Relaxed structures from a DFT study of an adlayer of EtCp on Si-terminated IrSi(011) (axes b < a < c)

They can include metastable forms and reference structures, such as a clean host or a free molecule. Learned potentials proposed many of the starting structures, and made any amorphous part.

A slab (C35H45Ir48Si48), relaxed in rev-vdW-DF2 with the first 48 atoms held:
176
Lattice="13.176 0 0 -5.5698 11.9409 0 0 0 27.5" pbc="T T F"
Si 6.923 2.416 6
Si -0.296 2.818 6
Si 2.237 5.401 6
Si 8.194 5.803 6
Si -2.449 8.386 6
Si 3.507 8.788 6
Si 6.04 11.371 6
Si -1.179 11.774 6
Ir 0.398 0.6 6.788
Ir 4.62 2.107 6.788
Ir 8.888 3.585 6.788
Ir -0.066 5.092 6.788
Ir 4.201 6.571 6.788
Ir 8.423 8.078 6.788
Ir -0.485 9.556 6.788
Ir 3.737 11.063 6.788
Ir 6.696 0.194 7.05
Ir 10.963 1.672 7.05
Ir 2.009 3.179 7.05
Ir 6.277 4.657 7.05
Ir -2.677 6.164 7.05
Ir 1.59 7.643 7.05
Ir 5.812 9.15 7.05
Ir -3.096 10.628 7.05
Si 2.703 0.961 7.837
Si 8.66 1.364 7.837
Si 11.193 3.947 7.837
Si 3.973 4.349 7.837
Si 6.506 6.932 7.837
Si -0.713 7.334 7.837
Si 1.82 9.917 7.837
Si 7.777 10.319 7.837
Si 12.434 0.724 8.916
Si 5.215 1.126 8.916
Si 7.747 3.709 8.916
Si 0.528 4.111 8.916
Si 3.061 6.694 8.916
Si 9.018 7.096 8.916
Si -1.625 9.68 8.916
Si 4.331 10.082 8.916
Ir 10.131 0.415 9.704
Ir 1.222 1.894 9.704
Ir 5.444 3.401 9.704
Ir 9.712 4.879 9.704
Ir 0.758 6.386 9.704
Ir 5.025 7.864 9.704
Ir -3.929 9.371 9.704
Ir 0.339 10.849 9.704
Ir 7.505 1.5 9.89
Ir -1.376 2.966 9.931
Ir 2.819 4.485 9.872
Ir 7.114 5.953 9.93
Ir -1.869 7.472 9.887
Ir 2.427 8.939 9.925
Ir 6.625 10.459 9.894
Ir -2.261 11.913 9.886
Si 3.501 2.27 10.678
Si 9.512 2.634 10.702
Si -1.209 5.279 10.689
Si 4.823 5.619 10.692
Si 7.286 8.262 10.7
Si 0.13 8.61 10.701
Si 2.603 11.246 10.689
Si -4.56 11.594 10.709
Si 0.092 2.017 11.915
Si 6.034 2.428 11.907
Si 8.579 5.014 11.893
Si 1.352 5.431 11.891
Si 3.912 8.012 11.882
Si -3.327 8.413 11.921
Si -0.799 10.978 11.903
Si 5.174 11.397 11.905
Ir 2.103 3.203 12.436
Ir 6.777 0.195 12.517
Ir -2.583 6.178 12.522
Ir 1.594 7.72 12.538
Ir 5.928 9.178 12.533
Ir -3.126 10.741 12.473
Ir 10.949 1.741 12.582
Ir -0.565 4.226 12.647
Ir 6.257 4.719 12.562
Ir 4.109 1.238 12.674
Ir 8.32 2.766 12.669
Ir 3.64 5.765 12.662
Ir 7.926 7.216 12.661
Ir -1.055 8.739 12.688
Ir 3.24 10.203 12.655
Ir 7.456 11.72 12.73
Si 8.973 0.537 13.545
Si 4.276 3.539 13.53
Si -0.384 6.516 13.548
Si 5.613 6.956 13.549
Si 1.825 0.958 13.604
Si 10.293 3.969 13.56
Si 8.149 9.49 13.599
Si 0.906 9.923 13.584
C 1.637 7.675 14.729
C 10.886 1.732 14.784
C 6.205 4.695 14.769
H 2.635 7.296 14.992
H 11.867 1.336 15.065
H 7.184 4.285 15.054
C 9.714 0.867 15.287
H 2.525 2.356 15.348
C 10.6 3.162 15.305
C 5.01 3.863 15.289
C 5.961 6.13 15.277
C 0.493 6.777 15.251
C 1.353 9.08 15.302
C 2.033 1.38 15.501
C 8.478 9.544 15.497
H 0.83 5.794 15.622
H -4.033 10.426 15.567
H 6.852 6.617 15.703
H -3.11 7.925 15.726
H 2.249 9.594 15.696
H 3.889 0.105 15.84
H 5.284 2.899 15.751
H 11.467 3.657 15.781
H 4.443 11.861 15.773
H 6.901 1.041 16.023
C 8.887 1.766 16.15
C 9.127 8.343 16.087
H 6.523 10.521 16.129
C 2.924 0.433 16.223
H 0.036 2.206 16.205
C 9.395 3.02 16.166
H 2.215 4.168 16.244
C 4.247 4.785 16.191
C 4.788 6.025 16.175
C -0.22 7.618 16.245
C 0.255 8.883 16.294
C 7.237 9.716 16.297
C 0.852 1.512 16.388
H 8.959 3.864 16.707
H 4.389 6.879 16.723
H -0.137 10.936 16.717
C 7.649 1.256 16.816
H -1.05 7.25 16.856
C 3.039 4.353 16.961
C 8.358 7.897 17.119
H 4.417 9.185 17.099
C -0.177 9.962 17.234
H 7.877 0.269 17.261
C 7.176 8.746 17.256
C 2.309 0.051 17.376
H 3.236 3.366 17.421
C 1.018 0.722 17.49
H 6.792 3.161 17.468
H -1.224 9.796 17.533
H 2.277 6.308 17.586
H 11.389 1.03 17.653
H 8.568 7.031 17.751
C 7.049 2.173 17.879
C 2.563 5.34 18.025
C 4.859 9.39 18.089
H 5.077 10.468 18.134
H -2.875 11.283 18.11
H 1.774 10.152 18.212
H 6.127 1.738 18.294
C 6.122 8.556 18.306
H 5.86 7.484 18.361
C 11.959 1.321 18.548
H -1.033 2.404 18.482
C 0.715 10.025 18.484
H 1.682 4.943 18.551
C 0.09 0.54 18.653
H 7.756 2.329 18.708
H 3.35 5.527 18.772
H 7.482 11.401 18.756
H 4.102 9.168 18.855
H 0.631 9.094 19.065
H 0.429 10.866 19.133
H 6.555 8.794 19.296
H 11.32 1.143 19.426
H 0.623 0.82 19.58

A slab (C35H45Ir48Si48), relaxed in rev-vdW-DF2 with the first 48 atoms held:
176
Lattice="13.176 0 0 -5.5698 11.9409 0 0 0 27.5" pbc="T T F"
Si 6.923 2.416 6
Si -0.296 2.818 6
Si 2.237 5.401 6
Si 8.194 5.803 6
Si -2.449 8.386 6
Si 3.507 8.788 6
Si 6.04 11.371 6
Si -1.179 11.774 6
Ir 0.398 0.6 6.788
Ir 4.62 2.107 6.788
Ir 8.888 3.585 6.788
Ir -0.066 5.092 6.788
Ir 4.201 6.571 6.788
Ir 8.423 8.078 6.788
Ir -0.485 9.556 6.788
Ir 3.737 11.063 6.788
Ir 6.696 0.194 7.05
Ir 10.963 1.672 7.05
Ir 2.009 3.179 7.05
Ir 6.277 4.657 7.05
Ir -2.677 6.164 7.05
Ir 1.59 7.643 7.05
Ir 5.812 9.15 7.05
Ir -3.096 10.628 7.05
Si 2.703 0.961 7.837
Si 8.66 1.364 7.837
Si 11.193 3.947 7.837
Si 3.973 4.349 7.837
Si 6.506 6.932 7.837
Si -0.713 7.334 7.837
Si 1.82 9.917 7.837
Si 7.777 10.319 7.837
Si 12.434 0.724 8.916
Si 5.215 1.126 8.916
Si 7.747 3.709 8.916
Si 0.528 4.111 8.916
Si 3.061 6.694 8.916
Si 9.018 7.096 8.916
Si -1.625 9.68 8.916
Si 4.331 10.082 8.916
Ir 10.131 0.415 9.704
Ir 1.222 1.894 9.704
Ir 5.444 3.401 9.704
Ir 9.712 4.879 9.704
Ir 0.758 6.386 9.704
Ir 5.025 7.864 9.704
Ir -3.929 9.371 9.704
Ir 0.339 10.849 9.704
Ir 7.505 1.499 9.89
Ir -1.375 2.968 9.934
Ir 2.82 4.486 9.872
Ir 7.116 5.957 9.931
Ir -1.868 7.471 9.891
Ir 2.427 8.939 9.92
Ir 6.625 10.459 9.898
Ir -2.261 11.914 9.889
Si 3.501 2.271 10.675
Si 9.514 2.635 10.701
Si -1.211 5.281 10.698
Si 4.825 5.62 10.688
Si 7.285 8.262 10.708
Si 0.129 8.612 10.703
Si 2.603 11.245 10.687
Si -4.555 11.592 10.71
Si 0.091 2.027 11.916
Si 6.039 2.425 11.904
Si 8.586 5.025 11.891
Si 1.354 5.432 11.89
Si 3.92 8.012 11.877
Si -3.319 8.416 11.923
Si -0.801 10.976 11.904
Si 5.178 11.404 11.903
Ir 2.105 3.204 12.435
Ir 6.78 0.193 12.516
Ir 6.262 4.717 12.548
Ir -2.578 6.186 12.542
Ir 1.604 7.721 12.525
Ir 5.93 9.182 12.541
Ir -3.129 10.738 12.488
Ir 10.952 1.748 12.591
Ir 4.113 1.239 12.669
Ir 8.324 2.771 12.666
Ir -0.561 4.237 12.66
Ir 3.645 5.764 12.66
Ir 7.933 7.23 12.68
Ir -1.047 8.738 12.7
Ir 3.247 10.206 12.651
Ir 7.46 11.729 12.726
Si 8.975 0.54 13.545
Si 4.275 3.542 13.528
Si 1.833 0.959 13.608
Si 10.292 3.974 13.562
Si -0.366 6.524 13.567
Si 5.613 6.947 13.552
Si 8.144 9.494 13.617
Si 0.912 9.924 13.585
C 1.688 7.682 14.705
C 10.88 1.75 14.794
C 6.219 4.673 14.752
H 7.194 4.251 15.032
H 2.692 7.313 14.961
H 11.866 1.374 15.086
C 9.708 0.878 15.29
H 2.601 2.323 15.348
C 10.584 3.18 15.312
C 5.022 3.851 15.282
C 5.993 6.103 15.271
C 0.565 6.773 15.253
C 1.405 9.084 15.29
H 9.388 6.937 15.383
C 2.077 1.364 15.504
C 8.245 9.696 15.546
H 6.588 11.268 15.543
H 0.919 5.782 15.584
H 2.312 9.605 15.649
H 5.291 2.88 15.731
H 6.893 6.588 15.674
H -4.055 10.362 15.651
H 3.9 0.036 15.837
H 11.446 3.675 15.796
H 4.434 11.875 15.783
H 6.884 1.053 16.014
C 6.961 10.334 15.957
C 8.871 1.775 16.144
C 2.948 0.396 16.226
H 0.108 2.25 16.217
C 9.372 3.032 16.163
C 4.289 4.771 16.212
C 4.85 6.004 16.206
H -2.746 8.089 16.169
H 2.264 4.142 16.287
C 9.491 7.528 16.322
C -0.091 7.59 16.304
C 0.363 8.864 16.336
C 0.913 1.543 16.406
C 8.357 8.493 16.414
H 8.93 3.869 16.705
C 7.632 1.266 16.808
H 4.493 6.857 16.787
H -0.044 10.905 16.812
C 6.383 9.568 16.926
C 3.093 4.334 16.997
H -0.856 7.195 16.975
C 7.257 8.452 17.229
H 7.857 0.279 17.252
C -0.027 9.924 17.317
C 2.341 0.056 17.395
H -2.735 5.866 17.364
H 5.431 9.77 17.42
C 1.071 0.766 17.518
H 6.777 3.173 17.46
H 3.3 3.347 17.453
C 9.617 6.58 17.511
H 2.325 6.283 17.627
H 11.449 1.129 17.698
H 8.696 5.992 17.653
H -1.048 9.735 17.688
C 7.033 2.184 17.871
H 7.047 7.692 17.982
C 2.619 5.317 18.065
H -2.848 11.293 18.139
H 1.984 10.119 18.164
H 6.11 1.751 18.286
H 9.802 7.132 18.445
H -0.934 2.513 18.479
C 0.946 9.986 18.506
C 12.035 1.435 18.578
H 1.744 4.913 18.595
C 0.15 0.628 18.69
H 7.741 2.339 18.699
H 3.409 5.507 18.807
H 7.513 11.497 18.812
H 0.905 9.052 19.085
H 0.7 10.822 19.177
H 11.404 1.296 19.467
H 0.695 0.912 19.609

A slab (C35H45Ir48Si48), relaxed in rev-vdW-DF2 with the first 48 atoms held:
176
Lattice="13.176 0 0 -5.5698 11.9409 0 0 0 27.5" pbc="T T F"
Si 6.923 2.416 6
Si -0.296 2.818 6
Si 2.237 5.401 6
Si 8.194 5.803 6
Si -2.449 8.386 6
Si 3.507 8.788 6
Si 6.04 11.371 6
Si -1.179 11.774 6
Ir 0.398 0.6 6.788
Ir 4.62 2.107 6.788
Ir 8.888 3.585 6.788
Ir -0.066 5.092 6.788
Ir 4.201 6.571 6.788
Ir 8.423 8.078 6.788
Ir -0.485 9.556 6.788
Ir 3.737 11.063 6.788
Ir 6.696 0.194 7.05
Ir 10.963 1.672 7.05
Ir 2.009 3.179 7.05
Ir 6.277 4.657 7.05
Ir -2.677 6.164 7.05
Ir 1.59 7.643 7.05
Ir 5.812 9.15 7.05
Ir -3.096 10.628 7.05
Si 2.703 0.961 7.837
Si 8.66 1.364 7.837
Si 11.193 3.947 7.837
Si 3.973 4.349 7.837
Si 6.506 6.932 7.837
Si -0.713 7.334 7.837
Si 1.82 9.917 7.837
Si 7.777 10.319 7.837
Si 12.434 0.724 8.916
Si 5.215 1.126 8.916
Si 7.747 3.709 8.916
Si 0.528 4.111 8.916
Si 3.061 6.694 8.916
Si 9.018 7.096 8.916
Si -1.625 9.68 8.916
Si 4.331 10.082 8.916
Ir 10.131 0.415 9.704
Ir 1.222 1.894 9.704
Ir 5.444 3.401 9.704
Ir 9.712 4.879 9.704
Ir 0.758 6.386 9.704
Ir 5.025 7.864 9.704
Ir -3.929 9.371 9.704
Ir 0.339 10.849 9.704
Ir 7.505 1.5 9.891
Ir -1.376 2.966 9.931
Ir 2.82 4.485 9.873
Ir 7.115 5.953 9.93
Ir -1.868 7.472 9.888
Ir 2.427 8.939 9.925
Ir 6.625 10.459 9.894
Ir -2.261 11.913 9.885
Si 3.501 2.27 10.678
Si 9.512 2.634 10.702
Si -1.208 5.279 10.689
Si 4.824 5.619 10.692
Si 7.286 8.262 10.7
Si 0.131 8.611 10.701
Si 2.603 11.246 10.69
Si -4.56 11.594 10.708
Si 0.093 2.016 11.915
Si 6.036 2.428 11.906
Si 8.581 5.014 11.893
Si 1.353 5.43 11.891
Si 3.914 8.012 11.883
Si -3.326 8.412 11.921
Si -0.798 10.977 11.903
Si 5.175 11.396 11.905
Ir 2.104 3.203 12.437
Ir 6.778 0.194 12.519
Ir -2.582 6.178 12.523
Ir 1.595 7.719 12.536
Ir 5.929 9.178 12.535
Ir -3.125 10.741 12.471
Ir 10.951 1.741 12.582
Ir -0.564 4.226 12.647
Ir 6.258 4.718 12.561
Ir 4.111 1.238 12.673
Ir 8.322 2.766 12.67
Ir 3.641 5.764 12.661
Ir 7.927 7.216 12.66
Ir -1.054 8.739 12.689
Ir 3.241 10.202 12.655
Ir 7.457 11.72 12.73
Si 8.975 0.536 13.546
Si 4.277 3.538 13.53
Si -0.383 6.516 13.548
Si 5.614 6.955 13.55
Si 1.827 0.955 13.604
Si 10.295 3.968 13.56
Si 8.151 9.49 13.598
Si 0.908 9.922 13.586
C 1.642 7.672 14.725
C 10.89 1.731 14.783
C 6.207 4.694 14.768
H 2.639 7.291 14.988
H 11.872 1.334 15.063
H 7.186 4.284 15.053
C 0.497 6.775 15.25
C 9.72 0.866 15.287
H 2.52 2.355 15.35
C 10.607 3.161 15.305
C 5.012 3.861 15.289
C 5.963 6.128 15.277
C 1.361 9.077 15.301
C 2.04 1.373 15.502
C 8.496 9.537 15.494
H 0.834 5.791 15.617
H -4.026 10.427 15.565
H 6.853 6.615 15.703
H -3.068 7.937 15.683
H 2.26 9.59 15.69
H 3.913 0.118 15.826
H 5.286 2.897 15.75
H -1.701 3.655 15.779
H 4.449 11.859 15.771
H 6.91 1.037 16.03
C 9.168 8.338 16.061
C 2.946 0.433 16.215
C 8.895 1.765 16.153
H 0.037 2.172 16.219
C 9.403 3.019 16.169
H 2.217 4.164 16.243
C 4.249 4.782 16.19
C 4.79 6.023 16.174
H 6.536 10.48 16.163
C -0.208 7.614 16.252
C 0.272 8.879 16.302
C 7.263 9.682 16.311
C 0.863 1.488 16.396
H 8.969 3.862 16.711
H 4.389 6.877 16.722
H -0.124 10.928 16.742
C 7.659 1.255 16.822
H -1.032 7.246 16.869
C 3.041 4.351 16.96
C 8.417 7.867 17.094
H 4.466 9.15 17.157
H 7.887 0.27 17.27
C 7.226 8.7 17.258
C -0.146 9.952 17.255
C 2.341 0.041 17.37
H 3.238 3.364 17.421
C 1.043 0.695 17.494
H 6.798 3.161 17.467
H 2.277 6.306 17.583
H -1.184 9.777 17.578
H 11.411 0.951 17.662
H 8.646 6.996 17.712
C 7.057 2.175 17.882
C 2.564 5.338 18.023
C 4.925 9.324 18.145
H -2.83 11.275 18.1
H 1.828 10.142 18.188
H 5.145 10.4 18.218
H 6.136 1.739 18.298
H 5.925 7.41 18.346
C 6.188 8.483 18.318
H -1.037 2.342 18.486
H 1.683 4.941 18.549
C 0.776 10.013 18.485
C 11.977 1.255 18.556
C 0.123 0.499 18.66
H 7.764 2.334 18.71
H 3.35 5.526 18.77
H 7.535 11.357 18.767
H 4.178 9.081 18.916
H 0.707 9.081 19.064
H 0.503 10.852 19.142
H 6.638 8.691 19.308
H 11.343 1.068 19.435
H 0.652 0.792 19.585

A slab (C42H54Ir48Si48), relaxed in rev-vdW-DF2 with the first 48 atoms held:
192
Lattice="13.176 0 0 -5.5698 11.9409 0 0 0 27.5" pbc="T T F"
Si 6.923 2.416 6
Si -0.296 2.818 6
Si 2.237 5.401 6
Si 8.194 5.803 6
Si -2.449 8.386 6
Si 3.507 8.788 6
Si 6.04 11.371 6
Si -1.179 11.774 6
Ir 0.398 0.6 6.788
Ir 4.62 2.107 6.788
Ir 8.888 3.585 6.788
Ir -0.066 5.092 6.788
Ir 4.201 6.571 6.788
Ir 8.423 8.078 6.788
Ir -0.485 9.556 6.788
Ir 3.737 11.063 6.788
Ir 6.696 0.194 7.05
Ir 10.963 1.672 7.05
Ir 2.009 3.179 7.05
Ir 6.277 4.657 7.05
Ir -2.677 6.164 7.05
Ir 1.59 7.643 7.05
Ir 5.812 9.15 7.05
Ir -3.096 10.628 7.05
Si 2.703 0.961 7.837
Si 8.66 1.364 7.837
Si 11.193 3.947 7.837
Si 3.973 4.349 7.837
Si 6.506 6.932 7.837
Si -0.713 7.334 7.837
Si 1.82 9.917 7.837
Si 7.777 10.319 7.837
Si 12.434 0.724 8.916
Si 5.215 1.126 8.916
Si 7.747 3.709 8.916
Si 0.528 4.111 8.916
Si 3.061 6.694 8.916
Si 9.018 7.096 8.916
Si -1.625 9.68 8.916
Si 4.331 10.082 8.916
Ir 10.131 0.415 9.704
Ir 1.222 1.894 9.704
Ir 5.444 3.401 9.704
Ir 9.712 4.879 9.704
Ir 0.758 6.386 9.704
Ir 5.025 7.864 9.704
Ir -3.929 9.371 9.704
Ir 0.339 10.849 9.704
Ir 7.509 1.5 9.885
Ir -1.378 2.955 9.887
Ir 2.841 4.514 9.934
Ir 7.136 5.961 9.884
Ir -1.858 7.478 9.923
Ir 2.431 8.926 9.881
Ir 6.626 10.457 9.898
Ir -2.258 11.917 9.89
Si 3.521 2.247 10.697
Si 9.51 2.635 10.699
Si -1.208 5.261 10.686
Si 4.875 5.626 10.664
Si 7.308 8.243 10.713
Si 0.154 8.618 10.687
Si 2.618 11.219 10.694
Si -4.537 11.579 10.714
Si 0.055 1.997 11.905
Si 6.014 2.423 11.924
Si 8.587 5.025 11.903
Si 1.294 5.404 11.87
Si 3.882 7.979 11.916
Si -3.337 8.447 11.921
Si -0.798 11.011 11.939
Si 5.129 11.38 11.941
Ir 2.086 3.167 12.399
Ir 6.802 0.217 12.45
Ir 10.899 1.764 12.502
Ir 6.222 4.752 12.453
Ir 1.527 7.748 12.496
Ir 5.909 9.139 12.498
Ir -3.137 10.764 12.539
Ir -0.585 4.206 12.642
Ir 3.524 5.691 12.616
Ir -2.59 6.219 12.575
Ir -1.071 8.76 12.648
Ir 8.282 2.772 12.675
Ir 7.947 7.232 12.716
Ir 3.222 10.185 12.695
Ir 7.395 11.697 12.679
Ir 4.094 1.271 12.758
Si 10.285 3.91 13.521
Si -0.309 6.512 13.535
Si 5.686 6.864 13.51
Si 8.994 0.584 13.603
Si 1.738 0.933 13.594
Si 4.318 3.562 13.589
Si 8.144 9.512 13.642
Si 0.942 9.908 13.596
C 3.68 5.843 14.77
C -2.506 6.201 14.787
H 2.72 6.328 14.995
H 1.278 2.626 15.109
H -3.208 6.989 15.091
C 10.261 4.797 15.232
C 4.904 6.614 15.249
C 3.834 4.432 15.324
C -1.064 6.398 15.311
H -0.912 11.795 15.316
C 1.452 1.566 15.408
H 7.694 0.091 15.479
C 8.761 0.379 15.508
H -2.211 8.968 15.544
H -0.291 9.216 15.461
C 0.483 10.007 15.486
H 4.153 10.281 15.452
H 8.12 3.234 15.606
H 2.89 3.957 15.623
H 4.689 7.618 15.643
H 5.819 9.59 15.633
C 8.074 9.706 15.574
H 9.254 4.769 15.667
H 2.904 8.444 15.737
H -4.998 10.807 15.674
H 3.682 1.621 15.843
H -0.899 7.344 15.847
C -0.15 11.289 15.904
C 4.098 11.241 15.96
H 12.476 1.198 16.07
C -1.8 4.307 16.075
C -0.764 5.177 16.119
C 6.75 9.259 16.073
C 2.684 1.416 16.223
C 0.357 1.165 16.334
C 5.538 5.718 16.251
C 4.873 4.547 16.383
H 1.353 5.379 16.373
H -2.55 10.418 16.448
C 8.967 1.477 16.488
H 11.382 3.318 16.538
H 1.572 7.575 16.457
C -4.126 9.012 16.468
C -2.675 9.322 16.489
H 7.05 2.334 16.631
C 8.095 2.682 16.566
C 2.243 8.439 16.625
C 1.428 9.683 16.602
C 0.482 4.987 16.925
H 6.388 6.017 16.861
C 4.813 11.681 17.03
H 0.653 3.908 17.078
C 6.929 8.411 17.119
C 0.346 11.643 17.122
H 4.936 2.557 17.201
C 9.932 1.076 17.37
C 8.348 8.243 17.354
C 2.343 0.981 17.463
C 4.983 3.603 17.539
C 0.892 0.879 17.561
C 1.312 10.653 17.556
H 5.581 11.116 17.556
H 5.634 0.582 17.702
H 7.865 4.542 17.693
H 6.138 7.955 17.714
C -1.953 8.771 17.715
H -0.883 9.02 17.701
C 8.416 3.593 17.751
H 9.485 3.844 17.795
H 3.611 7.272 17.847
H -2.056 7.677 17.789
C 3.058 8.223 17.895
H 5.945 3.742 18.046
H 3.782 9.039 18.038
H 2.866 3.728 18.1
H 10.282 1.649 18.229
H 0.214 6.76 18.193
H 8.779 7.653 18.164
H 3.035 0.765 18.279
C 0.395 5.681 18.296
H 1.861 10.692 18.496
C 3.857 3.857 18.556
H -2.38 9.206 18.633
H 12.28 0.706 18.72
H 8.155 3.103 18.703
H 2.405 8.189 18.78
H 7.804 10.368 18.811
C 0.189 0.608 18.857
H -0.434 5.257 18.883
H 1.327 5.545 18.863
H 3.928 4.88 18.954
H 3.929 3.153 19.399
C -5.05 11.184 19.473
H 0.482 1.401 19.572
H -3.967 11.071 19.635
H 7.625 11.062 20.445

A slab (C42H54Ir48Si48), relaxed in rev-vdW-DF2 with the first 48 atoms held:
192
Lattice="13.176 0 0 -5.5698 11.9409 0 0 0 27.5" pbc="T T F"
Si 6.923 2.416 6
Si -0.296 2.818 6
Si 2.237 5.401 6
Si 8.194 5.803 6
Si -2.449 8.386 6
Si 3.507 8.788 6
Si 6.04 11.371 6
Si -1.179 11.774 6
Ir 0.398 0.6 6.788
Ir 4.62 2.107 6.788
Ir 8.888 3.585 6.788
Ir -0.066 5.092 6.788
Ir 4.201 6.571 6.788
Ir 8.423 8.078 6.788
Ir -0.485 9.556 6.788
Ir 3.737 11.063 6.788
Ir 6.696 0.194 7.05
Ir 10.963 1.672 7.05
Ir 2.009 3.179 7.05
Ir 6.277 4.657 7.05
Ir -2.677 6.164 7.05
Ir 1.59 7.643 7.05
Ir 5.812 9.15 7.05
Ir -3.096 10.628 7.05
Si 2.703 0.961 7.837
Si 8.66 1.364 7.837
Si 11.193 3.947 7.837
Si 3.973 4.349 7.837
Si 6.506 6.932 7.837
Si -0.713 7.334 7.837
Si 1.82 9.917 7.837
Si 7.777 10.319 7.837
Si 12.434 0.724 8.916
Si 5.215 1.126 8.916
Si 7.747 3.709 8.916
Si 0.528 4.111 8.916
Si 3.061 6.694 8.916
Si 9.018 7.096 8.916
Si -1.625 9.68 8.916
Si 4.331 10.082 8.916
Ir 10.131 0.415 9.704
Ir 1.222 1.894 9.704
Ir 5.444 3.401 9.704
Ir 9.712 4.879 9.704
Ir 0.758 6.386 9.704
Ir 5.025 7.864 9.704
Ir -3.929 9.371 9.704
Ir 0.339 10.849 9.704
Ir 7.51 1.504 9.881
Ir -1.378 2.967 9.92
Ir 2.825 4.492 9.895
Ir 7.117 5.951 9.887
Ir -1.862 7.48 9.894
Ir 2.433 8.935 9.899
Ir 6.627 10.454 9.893
Ir -2.253 11.919 9.88
Si 3.498 2.284 10.69
Si 9.501 2.647 10.701
Si -1.206 5.286 10.687
Si 4.823 5.628 10.711
Si 7.302 8.236 10.727
Si 0.148 8.603 10.729
Si 2.618 11.229 10.708
Si -4.554 11.595 10.693
Si 0.087 2.066 11.861
Si 6.052 2.484 11.916
Si 8.598 5.062 11.914
Si 1.379 5.464 11.93
Si 3.926 8.023 11.936
Si -3.3 8.424 11.928
Si -0.75 10.995 11.924
Si 5.17 11.406 11.909
Ir 6.827 0.252 12.48
Ir 10.956 1.761 12.533
Ir 2.13 3.209 12.518
Ir 6.266 4.819 12.498
Ir -2.549 6.199 12.538
Ir 1.584 7.792 12.539
Ir 5.95 9.198 12.519
Ir -3.095 10.757 12.473
Ir -0.547 4.251 12.631
Ir 4.157 1.258 12.663
Ir 8.328 2.816 12.69
Ir 3.639 5.78 12.714
Ir 7.954 7.255 12.749
Ir -1.034 8.763 12.726
Ir 3.253 10.222 12.716
Ir 7.464 11.748 12.712
Si 1.84 0.98 13.383
Si 8.983 0.584 13.564
Si 4.367 3.575 13.576
Si 10.305 3.986 13.571
Si -0.325 6.544 13.597
Si 5.648 6.952 13.613
Si 8.169 9.552 13.575
Si 0.954 9.976 13.618
C 10.985 1.728 14.709
H 11.978 1.327 14.938
C 9.836 0.866 15.27
H 4.494 1.991 15.338
C 10.752 3.137 15.281
C 4.572 3.092 15.449
H 3.461 8.17 15.432
H -0.377 5.064 15.471
C -0.179 6.151 15.491
C 5.333 6.914 15.517
C 8.353 9.722 15.512
C 0.661 10.142 15.51
H -1.163 11.495 15.476
H 4.845 5.925 15.593
H 4.57 11.814 15.644
H 6.833 3.189 15.706
H -1.505 3.611 15.666
H 0.129 9.181 15.683
H -2.564 9.585 15.708
H 2.075 6.018 15.802
C 4.413 7.997 15.932
H 8.049 8.722 15.857
C -3.468 10.174 15.862
H 6.388 10.807 15.859
C 7.474 10.842 15.921
C -0.229 11.247 15.973
C 5.853 3.464 16.098
C 1.126 6.429 16.143
H -2.237 6.934 16.103
H 2.454 3.561 16.171
C 9.182 1.726 16.288
H 0.43 2.05 16.348
C 9.699 2.976 16.321
C 3.526 3.652 16.348
C -1.167 6.904 16.313
H 7.337 6.366 16.441
H 2.661 9.544 16.421
C -3.549 11.441 16.384
C -4.931 11.861 16.442
C 6.477 7.032 16.456
C 1.808 10.206 16.454
H 2.855 0.102 16.736
H 8.568 4.727 16.784
H 8.378 1.361 16.925
C 0.186 1.221 17.041
C 4.96 8.659 16.989
H 12.264 1.218 17.144
C 0.279 11.8 17.115
C 5.573 4.154 17.237
C 0.912 7.233 17.22
C 9.339 4.088 17.258
C -0.51 7.546 17.325
C 6.238 8.048 17.338
C 4.131 4.285 17.399
H 10.22 4.744 17.382
C 1.555 11.15 17.396
H 4.427 1.417 17.545
H 4.527 9.507 17.524
H 6.3 4.572 17.934
H 8.95 7.507 17.903
H 1.677 7.615 17.896
C 5.214 0.84 18.054
H -2.122 8.704 18.119
H 7.458 9.542 18.237
H 1.925 1.617 18.314
H 2.191 11.387 18.253
C 0.832 1.518 18.4
H 5.965 1.581 18.375
H 2.39 5.005 18.4
C -1.089 8.428 18.386
H -0.511 9.367 18.418
H 7.956 2.984 18.545
C 3.48 4.987 18.549
C 7.1 8.52 18.468
C 8.859 3.606 18.628
H 3.814 6.042 18.559
H 0.445 2.462 18.812
C 8.289 7.615 18.777
H -1.76 11.413 19.025
H 0.62 0.714 19.122
H 9.639 3.002 19.116
H 7.952 6.608 19.066
C 4.626 0.159 19.299
H 8.623 4.454 19.287
H 6.47 8.631 19.37
H 8.893 8.022 19.601
H -1.67 6.853 19.781
C -1.063 7.771 19.773
H -0.179 11.514 19.833
H 3.451 3.303 19.936
C 3.816 4.34 19.9
H 4.225 0.907 20
H 4.902 4.319 20.076
H -0.037 7.497 20.062
H -1.46 8.453 20.54
H 3.351 4.894 20.729
